Relaxed structures from a DFT study of an adatom of As on free-standing monolayer arsenene (buckled honeycomb)

They can include metastable forms and reference structures, such as a clean host or a free molecule. Learned potentials proposed many of the starting structures, and made any amorphous part.

A slab (As73, net moment 1 μB), relaxed in rev-vdW-DF2:
73
Lattice="21.5585 0 0 -10.7793 18.6702 0 0 0 17" pbc="T T F"
As 7.16 0.02 6.618
As 10.8 -0.001 6.63
As 8.938 3.135 6.645
As -5.379 9.318 6.63
As 12.533 9.363 6.647
As -3.555 12.419 6.606
As 14.34 12.46 6.622
As -1.753 15.538 6.605
As -5.42 15.575 6.644
As 12.597 3.115 6.729
As 10.739 6.247 6.661
As 14.38 6.202 6.729
As 7.119 6.247 6.832
As 8.929 9.382 6.834
As 0.061 12.412 6.822
As 5.29 3.132 6.927
As -1.736 9.256 6.884
As 10.712 12.523 6.934
As 1.896 15.546 6.885
As 3.544 0.028 7.022
As -3.569 6.195 6.998
As 1.8 9.283 7.05
As 5.366 9.349 7.002
As 12.525 15.587 7.03
As 3.63 18.664 6.999
As 3.53 6.194 7.127
As 3.64 12.469 7.051
As 7.18 12.517 7.131
As 16.221 3.081 7.22
As -0.016 6.066 7.355
As 5.518 15.65 7.358
As 1.691 3.055 7.523
As 8.979 15.678 7.529
As 18.023 0.109 7.934
As 19.696 3.009 7.932
As 8.98 1.027 7.99
As 10.742 4.16 8.039
As 12.547 7.286 8.04
As 14.38 10.38 7.992
As -5.367 13.461 7.976
As -3.562 16.589 7.974
As 21.547 0.007 8.083
As 12.472 1.057 8.145
As 8.996 7.253 8.146
As 16.099 7.34 8.144
As -3.63 10.389 8.063
As -1.823 13.499 8.05
As -0.034 16.619 8.064
As 5.501 0.994 8.208
As 7.219 4.135 8.166
As 14.25 4.218 8.25
As 10.808 10.349 8.169
As 12.669 13.409 8.215
As -0.038 10.406 8.312
As 1.749 13.5 8.314
As -7.069 16.53 8.258
As 5.426 7.256 8.371
As 7.208 10.343 8.373
As 3.59 10.373 8.426
As -1.881 7.32 8.463
As 3.5 16.64 8.465
As 3.685 4.152 8.565
As 1.806 7.288 8.57
As 9.026 13.402 8.572
As 5.369 13.461 8.573
As 15.863 1.085 8.707
As 17.77 4.391 8.706
As 2.142 0.982 8.864
As 10.999 16.327 8.872
As 0.045 4.206 9.056
As 7.157 16.529 9.059
As 18.84 1.571 9.806
As 20.896 0.393 10.395

A slab (As73, charge -1), relaxed in rev-vdW-DF2:
73
Lattice="21.5585 0 0 -10.7793 18.6702 0 0 0 17" pbc="T T F"
As 7.151 0.036 6.539
As 10.802 0.011 6.528
As 16.171 9.31 6.526
As -3.558 12.415 6.474
As 14.324 12.459 6.538
As -1.752 15.544 6.475
As -5.442 15.589 6.548
As 8.929 3.146 6.611
As 10.728 6.254 6.646
As 12.52 9.365 6.61
As 12.595 3.121 6.667
As 14.374 6.203 6.667
As 0.078 12.402 6.728
As -1.724 9.236 6.794
As 1.919 15.544 6.797
As 14.417 0.002 6.92
As 5.28 3.135 6.934
As -3.572 6.185 6.92
As 7.114 6.249 6.856
As 8.925 9.386 6.857
As 10.705 12.53 6.936
As 3.537 0.037 6.992
As 1.813 9.265 7.034
As 5.373 9.345 7.033
As 3.662 12.467 7.036
As 12.515 15.588 6.993
As 16.23 3.078 7.154
As 3.528 6.186 7.153
As 7.186 12.523 7.155
As -0.005 6.036 7.336
As 5.55 15.657 7.338
As 1.692 3.022 7.55
As 9.009 15.694 7.552
As 18.017 0.1 7.844
As 19.701 3.019 7.844
As 8.986 1.009 7.908
As -3.629 10.392 7.938
As 14.4 10.383 7.907
As -5.36 13.458 7.857
As -1.826 13.5 7.914
As -3.556 16.583 7.858
As -0.035 16.617 7.94
As 10.748 4.151 7.997
As 12.559 7.288 7.997
As 12.47 1.047 8.056
As 16.108 7.349 8.055
As 5.506 0.97 8.165
As 7.223 4.121 8.16
As 14.26 4.214 8.18
As 9.002 7.25 8.154
As -0.052 10.409 8.234
As 10.824 10.354 8.161
As 12.693 13.417 8.166
As 1.737 13.509 8.236
As -7.066 16.527 8.193
As 21.519 0.023 8.25
As -1.889 7.311 8.385
As 5.42 7.251 8.398
As 3.578 10.38 8.422
As 7.21 10.35 8.399
As 3.504 16.651 8.386
As 15.876 1.079 8.633
As 3.677 4.138 8.584
As 17.783 4.384 8.635
As 1.788 7.284 8.572
As 9.035 13.417 8.586
As 5.365 13.479 8.574
As 2.154 0.954 8.892
As 11.031 16.329 8.894
As 0.015 4.166 9.049
As 7.181 16.576 9.051
As 18.852 1.563 9.719
As 20.814 0.432 10.526
